Relaxed structures from a DFT study of the intrinsic stacking fault on (111) in a random zinc-blende GaAs0.75Sb0.25 alloy

They can include metastable forms and reference structures, such as a clean host or a free molecule. Learned potentials proposed many of the starting structures, and made any amorphous part.

The alloy (54 As, 72 Ga and 18 Sb atoms), relaxed in r2SCAN:
144
Lattice="12.2723 -7.0854 0 0 14.1708 0 2.0454 1.1809 20.0752" pbc="T T T"
Ga 0.033 11.793 0.249
Ga 2.091 1.037 0.345
Ga 6.113 1.043 0.312
Ga 10.256 -5.87 0.406
Ga 8.161 -2.387 0.384
Ga 10.116 1.25 0.418
Ga 8.268 4.826 0.418
Ga 6.159 8.305 0.443
Ga 4.121 11.781 0.425
Ga 12.153 -2.456 0.507
Ga 4.085 4.851 0.488
Ga 2.113 8.337 0.464
As 8.182 -2.39 2.865
Sb 6.163 1.16 2.91
As 10.236 1.166 2.873
Sb 12.27 4.702 2.871
As 8.166 4.795 2.879
As 2.058 8.244 2.933
As 6.141 8.279 2.921
As 10.189 8.338 2.886
As 4.141 11.75 2.916
As 12.234 -2.362 2.953
Sb 2.039 1.194 2.954
As 4.091 4.804 2.954
Ga 10.186 -1.176 3.649
Ga 8.307 2.448 3.663
Ga 2.028 5.898 3.747
Ga 10.138 6.013 3.673
Ga 4.093 9.414 3.716
Ga 8.17 9.473 3.727
Ga 12.152 -4.667 3.826
Ga 6.17 -1.305 3.796
Ga 12.268 2.24 3.76
Ga 4.113 2.501 3.837
Ga 6.132 5.936 3.754
Ga 2.161 12.911 3.844
As 2.073 5.877 6.242
As 6.071 5.927 6.248
As 4.089 9.427 6.177
As 8.16 9.481 6.232
As 12.286 -4.704 6.305
As 6.1 -1.237 6.275
Sb 10.233 -1.195 6.286
As 12.336 2.326 6.251
As 4.069 2.365 6.314
Sb 8.169 2.369 6.281
Sb 10.229 5.969 6.293
As 2.095 12.969 6.307
Ga 2.092 8.23 6.998
Ga 6.125 8.287 6.968
Ga 4.104 11.742 7.011
Ga 6.037 1.091 7.149
Ga 2.033 1.177 7.092
Ga 4.074 4.714 7.113
Ga 12.377 4.651 7.097
Ga 8.074 -2.399 7.173
Ga 12.39 -2.402 7.162
Ga 10.342 1.249 7.224
Ga 8.051 4.805 7.169
Ga 10.218 8.441 7.168
As 2.013 1.233 9.584
As 4.061 4.634 9.607
As 8.159 4.682 9.617
As 12.215 4.723 9.572
Sb 2.008 8.232 9.637
Sb 6.195 8.254 9.598
As 10.247 8.333 9.643
Sb 4.112 11.84 9.626
As 12.287 -2.382 9.651
As 8.224 -2.314 9.659
As 6.138 1.177 9.652
As 10.211 1.192 9.689
Ga 10.184 5.933 10.298
Ga 1.92 13.074 10.335
Ga 6.105 5.761 10.384
Ga 12.276 -4.703 10.464
Ga 10.269 -1.169 10.461
Ga 6.246 -1.117 10.549
Ga 4.082 2.305 10.464
Ga 8.169 2.348 10.459
Ga 12.161 2.422 10.521
Ga 2.054 5.769 10.528
Ga 8.288 9.548 10.518
Ga 4.104 9.431 10.607
As 12.274 -4.631 12.945
Sb 10.222 5.895 12.912
Sb 2.067 13.026 12.927
As 6.197 -1.166 13.022
As 10.23 -1.192 12.951
As 8.189 2.28 12.957
As 12.243 2.292 12.977
As 4.091 2.35 12.958
As 2.02 5.875 13.001
Sb 6.091 5.874 12.976
As 4.096 9.452 13.042
As 8.196 9.574 12.976
Ga 8.162 7.258 13.728
Ga 2.003 10.547 13.732
Ga 10.244 -3.499 13.83
Ga 12.248 -0.058 13.772
Ga 4.207 0.046 13.835
Ga 8.228 -0.036 13.82
Ga 6.158 3.396 13.819
Ga 10.217 3.414 13.836
Ga 2.059 3.536 13.812
Ga 3.98 7.127 13.836
Ga 12.266 7.244 13.774
Ga 6.132 10.661 13.842
As 10.236 -3.474 16.325
As 12.24 -0.06 16.258
As 4.158 0.023 16.315
As 8.205 -0.023 16.306
As 6.115 3.443 16.27
As 10.18 3.432 16.301
As 2.059 3.552 16.283
As 4.068 7.073 16.288
Sb 8.146 7.137 16.323
Sb 2.043 10.596 16.333
As 6.164 10.654 16.327
Sb 12.27 7.137 16.369
Ga 8.142 4.608 17.015
Ga 4.113 4.718 16.997
Ga 12.291 -2.365 17.135
Ga 6.178 1.131 17.132
Ga 10.236 1.109 17.145
Ga 2.008 8.101 17.083
Ga 8.196 -2.348 17.154
Ga 2.18 1.245 17.171
Ga 12.125 4.653 17.201
Ga 6.003 8.336 17.214
Ga 4.2 11.87 17.167
Ga 10.211 8.434 17.274
As 8.184 -2.366 19.645
As 12.229 -2.379 19.629
As 6.151 1.076 19.595
As 10.226 1.133 19.622
As 2.058 1.178 19.626
Sb 4.084 4.702 19.617
Sb 8.201 4.725 19.622
As 4.154 11.828 19.638
As 12.251 4.751 19.654
Sb 2.022 8.252 19.681
As 6.151 8.35 19.699
As 10.25 8.35 19.723

The alloy (54 As, 72 Ga and 18 Sb atoms), relaxed in r2SCAN:
144
Lattice="12.2723 -7.0854 0 0 14.1708 0 -2.0454 1.1809 20.0736" pbc="T T T"
Ga 0.033 11.801 0.246
Ga 2.086 1.038 0.338
Ga 6.107 1.033 0.318
Ga 10.25 -5.865 0.409
Ga 8.152 -2.391 0.392
Ga 10.11 1.248 0.413
Ga 8.262 4.829 0.416
Ga 6.152 8.306 0.446
Ga 4.117 11.774 0.421
Ga 12.153 -2.457 0.503
Ga 4.086 4.851 0.498
Ga 2.124 8.337 0.47
As 10.183 -5.828 2.891
As 8.169 -2.399 2.876
Sb 6.161 1.149 2.917
Sb 2.042 1.193 2.944
As 10.23 1.161 2.862
As -0.033 4.716 2.949
As 8.158 4.804 2.874
As 2.085 8.244 2.938
As 6.135 8.285 2.93
As 4.15 11.743 2.915
Sb 0.01 11.801 2.864
As 4.098 4.808 2.967
Ga 10.182 -1.191 3.628
Ga 8.298 2.458 3.645
Ga 8.159 -4.707 3.748
Ga 10.136 6.014 3.66
Ga 0.008 9.322 3.699
Ga 2.191 -1.255 3.838
Ga 6.159 -1.313 3.827
Ga -0.116 2.407 3.826
Ga 4.111 2.498 3.835
Ga 2.026 5.896 3.753
Ga 6.134 5.955 3.772
Ga 4.108 9.429 3.769
As 2.069 5.873 6.246
As 0.089 9.417 6.167
As 8.146 -4.699 6.261
As 2.134 -1.195 6.3
As 6.084 -1.246 6.318
Sb 10.225 -1.21 6.254
As 0.023 2.358 6.307
As 4.061 2.36 6.31
Sb 8.156 2.383 6.259
As 6.079 5.956 6.272
Sb 10.233 5.968 6.275
As 4.111 9.456 6.252
Ga 2.091 8.241 6.974
Ga 0.136 11.738 6.987
Ga 6.033 1.096 7.141
Ga 2.04 1.157 7.128
Ga 10.365 1.26 7.087
Ga 0.099 4.661 7.14
Ga 4.088 4.711 7.089
Ga 6.126 8.295 7.101
Ga 10.216 -5.733 7.163
Ga 8.075 -2.404 7.184
Ga 8.058 4.813 7.171
Ga 4.094 11.769 7.159
As 10.192 -5.81 9.632
As 4.146 -2.323 9.65
As 2.057 1.192 9.64
As 6.077 1.156 9.637
As -0.008 4.624 9.622
As 4.094 4.663 9.566
As 8.084 4.76 9.623
Sb 2.102 8.244 9.602
As 6.162 8.302 9.6
Sb 0.025 11.841 9.607
As 8.15 -2.387 9.667
Sb 10.199 1.167 9.694
Ga 6.062 5.941 10.34
Ga 10.102 6.006 10.318
Ga 2.045 5.746 10.369
Ga 8.158 -4.704 10.481
Ga 10.227 -1.327 10.503
Ga 6.157 -1.17 10.493
Ga 2.161 -1.114 10.524
Ga 0.008 2.311 10.489
Ga 4.082 2.345 10.461
Ga 8.028 2.417 10.48
Ga 4.21 9.531 10.49
Ga 0.03 9.446 10.632
Sb 6.109 5.898 12.941
Sb 10.251 5.94 12.915
As 8.17 -4.634 12.957
As 2.109 -1.163 13.006
As 6.134 -1.189 12.972
As 10.195 -1.216 12.983
As 0.007 2.348 12.974
As 4.1 2.284 12.958
As 8.131 2.289 12.95
Sb 2.014 5.868 12.965
As 4.11 9.573 12.958
As 0.012 9.457 13.057
Ga 10.172 3.457 13.713
Ga 4.061 7.27 13.748
Ga 10.237 -3.55 13.809
Ga 6.146 -3.501 13.837
Ga 8.158 -0.054 13.77
Ga 0.12 0.04 13.835
Ga 4.132 -0.032 13.823
Ga 2.072 3.397 13.827
Ga 6.123 3.412 13.844
Ga -0.108 7.118 13.816
Ga 8.174 7.236 13.771
Ga 2.052 10.667 13.837
As 6.146 -3.473 16.328
As 10.244 -3.531 16.28
As 8.157 -0.057 16.257
As 0.071 0.021 16.314
As 4.116 -0.023 16.306
As 2.03 3.443 16.276
As 6.095 3.43 16.308
Sb 10.224 3.509 16.32
As -0.016 7.07 16.274
Sb 4.057 7.138 16.337
As 2.082 10.654 16.322
Sb 8.182 7.136 16.367
Ga 4.055 4.605 17.022
Ga 0.027 4.72 16.994
Ga 8.202 -2.363 17.134
Ga 10.199 1.017 17.081
Ga 2.089 1.129 17.133
Ga 6.147 1.105 17.146
Ga 10.363 -5.839 17.164
Ga 4.106 -2.348 17.155
Ga 8.039 4.653 17.205
Ga 1.912 8.336 17.211
Ga 0.111 11.866 17.158
Ga 6.125 8.436 17.277
As 10.232 -5.902 19.618
As 8.132 -2.375 19.629
As 2.053 1.072 19.595
As 6.128 1.127 19.622
Sb -0.007 4.704 19.615
Sb 4.106 4.719 19.63
As 0.058 11.825 19.631
As 4.088 11.803 19.642
Sb 10.206 1.17 19.683
As 8.158 4.753 19.656
As 2.059 8.347 19.696
As 6.153 8.353 19.725

The alloy (54 As, 72 Ga and 18 Sb atoms), relaxed in r2SCAN:
144
Lattice="12.2723 -7.0854 0 0 14.1708 0 0 -2.3618 20.0734" pbc="T T T"
Ga 2.085 1.028 0.339
Ga 6.116 1.034 0.327
Ga 0.033 11.794 0.252
Ga 10.245 -5.873 0.403
Ga 4.116 -2.398 0.423
Ga 8.154 -2.397 0.39
Ga 10.117 1.252 0.422
Ga 8.268 4.824 0.413
Ga 6.153 8.308 0.441
Ga 12.147 -2.464 0.5
Ga 4.093 4.846 0.487
Ga 2.119 8.348 0.472
As 10.177 -5.834 2.884
As 4.138 -2.43 2.918
As 8.168 -2.403 2.873
As 12.227 -2.368 2.941
Sb 2.038 1.178 2.946
Sb 6.168 1.151 2.928
As 10.235 1.176 2.877
As 4.108 4.807 2.95
As 8.17 4.801 2.871
As 2.072 8.268 2.941
As 6.139 8.294 2.922
Sb 0.006 11.792 2.874
Ga 10.17 -1.176 3.623
Ga 8.304 2.463 3.673
Ga 2.029 5.91 3.689
Ga 6.151 5.963 3.746
Ga 10.143 6.013 3.666
Ga 8.162 -4.709 3.757
Ga 12.15 -4.685 3.807
Ga 6.152 -1.323 3.814
Ga 12.271 2.248 3.77
Ga 4.104 2.494 3.822
Ga 4.111 9.426 3.771
Ga 2.175 -1.271 3.86
Sb 10.216 -1.207 6.246
As 2.081 5.893 6.157
As 6.103 5.969 6.238
As 8.152 -4.71 6.278
As 6.077 -1.267 6.297
As 2.114 -1.22 6.328
As 0.01 2.35 6.282
As 4.049 2.36 6.294
Sb 8.162 2.401 6.293
Sb 10.235 5.971 6.285
As 0.073 9.429 6.261
As 4.117 9.447 6.256
Ga 0.134 4.676 7.025
Ga 4.096 4.748 6.983
Ga 2.105 8.22 6.976
Ga 2.019 1.143 7.1
Ga 6.026 1.075 7.092
Ga 6.13 8.287 7.115
Ga 0.105 11.766 7.118
Ga 10.223 -5.744 7.191
Ga 4.091 -2.418 7.172
Ga 8.069 -2.412 7.18
Ga 10.341 1.233 7.173
Ga 8.06 4.848 7.205
As 2.006 1.08 9.598
As 6.12 1.093 9.567
As 10.176 1.208 9.623
Sb 4.148 4.711 9.608
As 12.257 4.769 9.6
Sb 2.073 8.304 9.602
As 6.196 8.323 9.625
As 10.21 -5.885 9.67
As 4.109 -2.359 9.668
As 8.126 -2.374 9.663
Sb 12.252 -2.391 9.652
As 8.181 4.775 9.665
Ga 4.07 2.197 10.346
Ga 8.115 2.375 10.307
Ga 12.167 2.451 10.367
Ga 10.225 5.935 10.432
Ga 8.202 -4.702 10.5
Ga 2.045 -1.24 10.474
Ga 6.126 -1.204 10.491
Ga 10.098 -1.132 10.478
Ga 0.006 2.23 10.532
Ga 6.237 6.017 10.515
Ga 4.212 9.508 10.53
Ga 2.066 5.904 10.615
As 10.186 -1.258 12.949
Sb 4.05 2.325 12.948
Sb 8.16 2.344 12.918
As 10.228 6.001 12.925
As 12.247 -4.755 13.003
As 8.178 -4.731 12.976
As 6.145 -1.262 12.978
As 2.051 -1.192 12.965
As 2.053 5.915 13.046
As 6.146 6.039 12.973
Sb 0.03 9.48 12.95
As 4.154 9.46 13.011
Ga 12.219 -0.093 13.724
Ga 6.106 3.721 13.724
Ga 6.176 -3.578 13.833
Ga 10.204 -3.597 13.775
Ga 4.113 -0.141 13.825
Ga 8.176 -0.134 13.843
Ga 0.012 -0.009 13.81
Ga 1.941 3.582 13.824
Ga 10.214 3.704 13.755
Ga 4.087 7.125 13.847
Ga 8.199 7.126 13.828
Ga 2.172 10.676 13.84
As 6.16 -3.561 16.314
As 10.2 -3.597 16.262
As 4.072 -0.094 16.275
As 8.143 -0.111 16.306
As 0.015 0.013 16.281
Sb 12.269 -0.033 16.328
As 2.028 3.533 16.281
Sb 6.098 3.598 16.321
As 4.12 7.116 16.328
As 8.191 7.156 16.321
As 2.119 10.658 16.318
Sb 10.222 3.6 16.354
Ga 6.102 1.066 17.014
Ga 2.07 1.179 16.998
Ga 10.244 -5.907 17.131
Ga 12.242 -2.525 17.089
Ga 4.136 -2.407 17.14
Ga 8.194 -2.434 17.152
Ga 10.084 1.116 17.199
Ga 3.957 4.796 17.215
Ga 2.153 8.331 17.159
Ga 6.151 8.282 17.152
Ga 0.131 11.875 17.164
Ga 8.164 4.893 17.269
As 10.176 -5.927 19.624
As 4.106 -2.471 19.602
As 8.182 -2.418 19.631
Sb 2.039 1.154 19.619
Sb 6.159 1.172 19.621
As 2.104 8.286 19.628
As 6.134 8.259 19.639
As 0.004 11.802 19.619
Sb 12.254 -2.377 19.69
As 10.208 1.208 19.651
As 4.102 4.805 19.7
As 8.195 4.803 19.718

The alloy (54 As, 72 Ga and 18 Sb atoms), relaxed in r2SCAN:
144
Lattice="12.2723 -7.0854 0 0 14.1708 0 -2.0454 1.1809 20.074" pbc="T T T"
Ga 0.038 11.8 0.243
Ga 2.09 1.049 0.346
Ga 6.111 1.038 0.337
Ga 10.251 -5.872 0.426
Ga 8.146 -2.398 0.389
Ga 10.114 1.246 0.424
Ga 8.275 4.82 0.426
Ga 6.155 8.303 0.438
Ga 4.119 11.782 0.422
Ga 12.149 -2.459 0.505
Ga 4.09 4.851 0.483
Ga 2.12 8.342 0.471
As 10.18 -5.841 2.911
As 8.151 -2.41 2.87
Sb 6.156 1.16 2.939
As 10.233 1.16 2.877
As -0.048 4.722 2.949
As 8.178 4.789 2.884
As 2.07 8.258 2.942
As 6.133 8.28 2.919
Sb 0.018 11.8 2.86
As 4.141 11.759 2.914
Sb 2.039 1.219 2.953
As 4.096 4.818 2.95
Ga 10.155 -1.198 3.621
Ga 8.307 2.444 3.672
Ga 2.02 5.905 3.724
Ga 6.148 5.942 3.742
Ga 10.159 5.995 3.679
Ga -0.001 9.338 3.732
Ga 4.106 9.436 3.736
Ga 8.151 9.452 3.748
Ga 6.154 -1.306 3.824
Ga 2.178 -1.23 3.827
Ga -0.128 2.418 3.828
Ga 4.11 2.524 3.84
Sb 10.206 -1.232 6.232
As 2.064 5.887 6.193
As 6.1 5.935 6.216
As 0.067 9.438 6.199
As 4.114 9.467 6.194
As 2.118 -1.179 6.275
As 6.083 -1.248 6.302
As 0.009 2.375 6.295
As 4.062 2.392 6.305
Sb 8.166 2.362 6.281
Sb 10.25 5.93 6.29
As 8.142 9.452 6.25
Ga 4.07 7.12 6.916
Ga 0.096 7.124 6.99
Ga 2.085 10.63 6.98
Ga 4.107 0.01 7.116
Ga 0.151 0.066 7.109
Ga 2.03 3.558 7.098
Ga 6.033 3.626 7.129
Ga 8.066 7.145 7.106
Ga 6.118 10.603 7.125
Ga 10.211 -3.683 7.17
Ga 8.057 -0.094 7.187
Ga 10.356 3.454 7.184
Sb 4.142 7.077 9.541
As 6.182 -3.519 9.624
As 4.115 0.038 9.623
As 0.046 0.058 9.588
As 2.041 3.457 9.594
As 6.146 3.5 9.601
As 10.209 3.538 9.648
Sb -0.064 7.061 9.602
As 8.206 7.111 9.57
Sb 2.046 10.693 9.614
As 10.196 -3.608 9.659
As 8.112 -0.037 9.661
Ga 10.267 5.942 10.275
Ga 8.164 2.323 10.434
Ga 2.05 5.764 10.396
Ga 6.275 5.821 10.356
Ga 10.084 -1.275 10.488
Ga 6.099 -1.184 10.484
Ga 2.064 -1.02 10.508
Ga -0.014 2.359 10.477
Ga 4.111 2.362 10.461
Ga 8.167 9.43 10.472
Ga 4.197 9.519 10.523
Ga -0.078 9.497 10.568
As 8.16 2.269 12.933
Sb 10.276 5.938 12.898
As 8.166 -4.633 12.959
As 6.115 -1.197 12.978
As 10.165 -1.199 12.982
As 2.083 -1.143 13.003
As 4.104 2.284 12.966
As 0.004 2.364 12.978
Sb 2.011 5.878 12.993
Sb 6.147 5.882 12.96
As -0.014 9.465 13.02
As 4.098 9.571 12.988
Ga 10.17 3.462 13.727
Ga 10.23 -3.537 13.803
Ga 8.139 -0.057 13.791
Ga 4.118 -0.033 13.826
Ga 2.075 3.402 13.836
Ga 6.145 3.395 13.838
Ga -0.126 7.132 13.806
Ga 8.201 7.237 13.776
Ga 4.078 7.259 13.753
Ga 2.025 10.675 13.821
Ga 6.14 -3.505 13.85
Ga 0.111 0.058 13.857
As 6.142 -3.475 16.338
As 10.238 -3.522 16.278
As 8.143 -0.057 16.274
As 0.066 0.033 16.332
As 4.107 -0.021 16.311
As 2.029 3.449 16.283
As 6.101 3.42 16.305
Sb 10.221 3.513 16.329
As -0.028 7.081 16.266
Sb 4.063 7.135 16.344
As 2.067 10.66 16.309
Sb 8.196 7.137 16.372
Ga 4.064 4.601 17.022
Ga 0.022 4.73 16.988
Ga 8.197 -2.365 17.144
Ga 4.096 -2.349 17.149
Ga 10.19 1.019 17.086
Ga 2.088 1.137 17.144
Ga 10.363 -5.825 17.18
Ga 6.139 1.104 17.161
Ga 8.037 4.652 17.208
Ga 1.908 8.34 17.201
Ga 0.107 11.872 17.162
Ga 6.133 8.431 17.28
As 10.238 -5.898 19.632
As 8.13 -2.384 19.638
As 2.059 1.08 19.606
As 6.128 1.125 19.638
Sb -0.007 4.709 19.609
Sb 4.118 4.716 19.631
As 0.063 11.827 19.632
As 4.083 11.8 19.636
Sb 10.207 1.167 19.687
As 8.166 4.747 19.658
As 2.057 8.35 19.69
As 6.161 8.344 19.73

The alloy (54 As, 72 Ga and 18 Sb atoms), relaxed in r2SCAN:
144
Lattice="12.2723 -7.0854 0 0 14.1708 0 0 -2.3618 20.0746" pbc="T T T"
Ga 0.035 11.801 0.238
Ga 2.087 1.049 0.344
Ga 6.109 1.039 0.344
Ga 10.25 -5.868 0.42
Ga 4.115 -2.389 0.417
Ga 8.146 -2.399 0.389
Ga 10.114 1.251 0.425
Ga 8.277 4.822 0.423
Ga 6.156 8.307 0.437
Ga 12.149 -2.463 0.51
Ga 4.091 4.851 0.489
Ga 2.119 8.347 0.47
As 10.182 -5.837 2.903
As 4.135 -2.42 2.912
As 8.155 -2.419 2.871
Sb 6.154 1.154 2.945
As 10.235 1.158 2.878
As 8.18 4.787 2.884
As 2.072 8.258 2.94
As 6.137 8.28 2.914
Sb 0.014 11.793 2.858
As 12.23 -2.372 2.954
Sb 2.043 1.216 2.95
As 4.103 4.813 2.955
Ga 10.16 -1.202 3.617
Ga 8.306 2.44 3.673
Ga 2.027 5.908 3.714
Ga 6.152 5.949 3.739
Ga 10.158 6.004 3.667
Ga 0.001 9.332 3.743
Ga 4.111 9.426 3.738
Ga 8.152 -4.727 3.757
Ga 12.148 -4.677 3.835
Ga 6.152 -1.319 3.813
Ga 2.17 -1.231 3.821
Ga 4.109 2.522 3.854
Sb 10.211 -1.236 6.225
As 2.07 5.896 6.181
As 6.102 5.957 6.215
As 0.073 9.435 6.211
As 4.123 9.454 6.197
As 8.138 -4.733 6.267
As 6.077 -1.264 6.286
As 2.103 -1.172 6.269
As 0.006 2.368 6.306
As 4.055 2.402 6.32
Sb 8.159 2.368 6.279
Sb 10.243 5.956 6.274
Ga 4.068 7.111 6.947
Ga 0.105 7.108 6.996
Ga 2.107 10.635 6.96
Ga 6.118 -3.576 7.14
Ga 4.104 -0.001 7.094
Ga 0.135 0.061 7.144
Ga 10.356 3.491 7.143
Ga 2.011 3.584 7.096
Ga 6.031 3.662 7.117
Ga 10.205 -3.69 7.167
Ga 8.051 -0.105 7.153
Ga 8.066 7.134 7.151
As 6.179 -3.533 9.646
Sb 12.222 -0.053 9.61
As 4.117 0.025 9.59
As 8.108 -0.047 9.618
As 0.024 0.054 9.64
As 2.017 3.506 9.588
As 6.146 3.563 9.581
As 10.196 3.592 9.595
Sb 4.133 7.066 9.591
As 8.198 7.094 9.634
Sb 2.083 10.698 9.582
As 10.183 -3.621 9.65
Ga 8.168 2.335 10.294
Ga 4.1 2.376 10.313
Ga 12.185 2.435 10.402
Ga 10.25 5.949 10.422
Ga 8.166 -4.757 10.498
Ga 12.255 -4.711 10.48
Ga 10.071 -1.291 10.46
Ga 6.105 -1.189 10.478
Ga 2.067 -1.025 10.5
Ga 2.058 5.779 10.536
Ga 6.26 5.856 10.493
Ga 4.197 9.5 10.567
As 10.18 -1.29 12.947
Sb 8.176 2.343 12.92
Sb 4.052 2.355 12.937
As 10.232 6.006 12.927
As 8.171 -4.743 12.988
As 12.239 -4.715 12.98
As 6.135 -1.269 12.977
As 2.058 -1.156 12.99
As 2.05 5.888 12.997
As 6.154 6.002 12.965
Sb 0.036 9.473 12.986
As 4.146 9.454 13.043
Ga 12.222 -0.12 13.712
Ga 6.173 -3.584 13.845
Ga 10.194 -3.606 13.802
Ga 4.123 -0.115 13.829
Ga 8.176 -0.143 13.832
Ga 0.011 0.023 13.798
Ga 1.938 3.586 13.835
Ga 6.118 3.704 13.756
Ga 10.22 3.709 13.771
Ga 4.083 7.096 13.824
Ga 8.193 7.112 13.829
Ga 2.171 10.693 13.854
As 6.157 -3.564 16.323
As 10.194 -3.605 16.282
As 4.08 -0.082 16.278
As 8.145 -0.118 16.301
As 0.011 0.026 16.274
As 2.027 3.532 16.287
Sb 6.105 3.587 16.346
Sb 0.001 7.037 16.319
As 4.116 7.103 16.311
As 8.188 7.146 16.325
As 2.119 10.666 16.329
Sb 10.226 3.6 16.367
Ga 6.112 1.06 17.033
Ga 2.07 1.182 16.996
Ga 10.24 -5.912 17.143
Ga 12.24 -2.532 17.099
Ga 4.137 -2.398 17.143
Ga 2.154 8.327 17.149
Ga 6.145 8.274 17.146
Ga 8.19 -2.435 17.163
Ga 10.089 1.108 17.192
Ga 3.958 4.793 17.216
Ga 0.132 11.888 17.167
Ga 8.169 4.89 17.285
As 10.174 -5.924 19.636
As 4.103 -2.458 19.605
As 8.173 -2.413 19.642
Sb 2.038 1.169 19.614
Sb 6.163 1.175 19.639
As 10.211 1.207 19.646
As 2.105 8.288 19.622
As 6.128 8.259 19.633
As 0.008 11.818 19.624
Sb 12.252 -2.376 19.698
As 4.103 4.809 19.7
As 8.203 4.805 19.732

The alloy (54 As, 72 Ga and 18 Sb atoms), relaxed in r2SCAN:
144
Lattice="12.2723 -7.0854 0 0 14.1708 0 2.0454 1.1809 20.0737" pbc="T T T"
Ga 0.034 11.796 0.249
Ga 2.086 1.046 0.346
Ga 6.107 1.038 0.34
Ga 8.146 -2.398 0.387
Ga 10.108 1.245 0.413
Ga 8.27 4.817 0.421
Ga 6.155 8.302 0.442
Ga 10.249 8.298 0.431
Ga 4.118 11.782 0.428
Ga 12.143 -2.458 0.496
Ga 4.085 4.852 0.488
Ga 2.116 8.341 0.472
As 8.162 -2.41 2.869
As 12.227 -2.36 2.941
Sb 6.157 1.16 2.942
As 10.234 1.16 2.867
Sb 12.294 4.711 2.867
As 8.177 4.788 2.881
As 2.074 8.258 2.943
As 6.139 8.279 2.921
As 10.188 8.332 2.915
As 4.146 11.757 2.92
Sb 2.045 1.216 2.955
As 4.1 4.822 2.952
Ga 10.162 -1.192 3.623
Ga 12.27 2.245 3.732
Ga 8.309 2.443 3.669
Ga 2.02 5.906 3.718
Ga 10.157 5.993 3.672
Ga 4.112 9.431 3.74
Ga 8.154 9.453 3.749
Ga 12.154 -4.66 3.826
Ga 6.164 -1.31 3.818
Ga 4.109 2.531 3.842
Ga 6.15 5.942 3.75
Ga 2.181 12.938 3.837
Sb 10.21 -1.223 6.238
As 12.336 2.337 6.199
As 2.062 5.887 6.187
As 6.096 5.937 6.229
As 4.117 9.457 6.198
As 12.287 -4.695 6.293
As 6.092 -1.251 6.292
As 4.058 2.409 6.307
Sb 8.162 2.361 6.278
Sb 10.239 5.925 6.278
As 8.138 9.451 6.25
As 2.117 12.99 6.284
Ga 4.058 7.109 6.933
Ga 12.381 0.027 7.015
Ga 2.083 10.611 6.97
Ga 4.125 0.025 7.082
Ga 2.031 3.58 7.124
Ga 6.038 3.627 7.141
Ga 8.064 7.146 7.113
Ga 12.403 7.161 7.081
Ga 6.115 10.605 7.13
Ga 10.207 -3.679 7.155
Ga 8.058 -0.091 7.192
Ga 10.357 3.45 7.173
As 10.188 -3.6 9.637
Sb 12.228 -0.041 9.637
As 4.151 0.066 9.572
As 2.046 3.503 9.635
As 6.155 3.503 9.616
As 10.207 3.535 9.635
Sb 4.121 7.058 9.566
As 8.203 7.113 9.578
As 12.284 7.167 9.551
Sb 2.045 10.669 9.597
As 6.177 10.656 9.632
As 8.116 -0.031 9.669
Ga 10.257 5.927 10.282
Ga 2.075 13.177 10.317
Ga 6.27 5.827 10.365
Ga 12.255 -4.699 10.454
Ga 10.084 -1.28 10.484
Ga 6.103 -1.175 10.493
Ga 8.178 2.328 10.453
Ga 4.109 2.373 10.465
Ga 8.17 9.439 10.467
Ga 4.203 9.497 10.529
Ga 12.176 2.405 10.566
Ga 2.054 5.787 10.566
As 12.264 -4.623 12.946
Sb 10.223 5.899 12.911
Sb 2.09 13.04 12.923
As 6.154 -1.182 12.996
As 10.195 -1.213 12.975
As 8.195 2.273 12.962
As 12.245 2.28 13.019
As 4.098 2.356 12.97
As 2.017 5.882 13.035
Sb 6.12 5.882 12.969
As 4.106 9.459 12.994
As 8.165 9.556 12.952
Ga 2.019 10.551 13.72
Ga 10.216 -3.52 13.828
Ga 8.193 -0.05 13.811
Ga 12.228 -0.073 13.794
Ga 6.167 3.403 13.818
Ga 10.217 3.417 13.846
Ga 2.059 3.535 13.819
Ga 3.996 7.138 13.816
Ga 12.274 7.246 13.765
Ga 8.17 7.262 13.761
Ga 6.118 10.655 13.843
Ga 4.207 0.053 13.864
As 10.226 -3.486 16.324
As 12.231 -0.066 16.275
As 4.163 0.032 16.337
As 8.189 -0.026 16.301
As 10.181 3.432 16.31
As 6.12 3.45 16.271
As 2.058 3.555 16.288
As 4.075 7.082 16.273
Sb 8.156 7.138 16.349
Sb 2.055 10.599 16.324
As 6.162 10.654 16.324
Sb 12.278 7.138 16.363
Ga 8.144 4.606 17.028
Ga 4.115 4.727 16.988
Ga 12.281 -2.375 17.138
Ga 6.18 1.14 17.145
Ga 10.222 1.105 17.148
Ga 2.01 8.103 17.076
Ga 8.19 -2.351 17.151
Ga 2.178 1.251 17.18
Ga 12.132 4.652 17.197
Ga 6.004 8.339 17.215
Ga 4.203 11.872 17.171
Ga 10.222 8.431 17.288
As 8.172 -2.372 19.639
As 12.215 -2.389 19.633
As 6.146 1.08 19.606
As 10.211 1.125 19.628
As 2.051 1.182 19.634
Sb 4.08 4.708 19.609
Sb 8.198 4.716 19.634
As 4.152 11.828 19.639
As 12.254 4.747 19.65
Sb 2.022 8.254 19.679
As 6.146 8.349 19.699
As 10.249 8.344 19.736
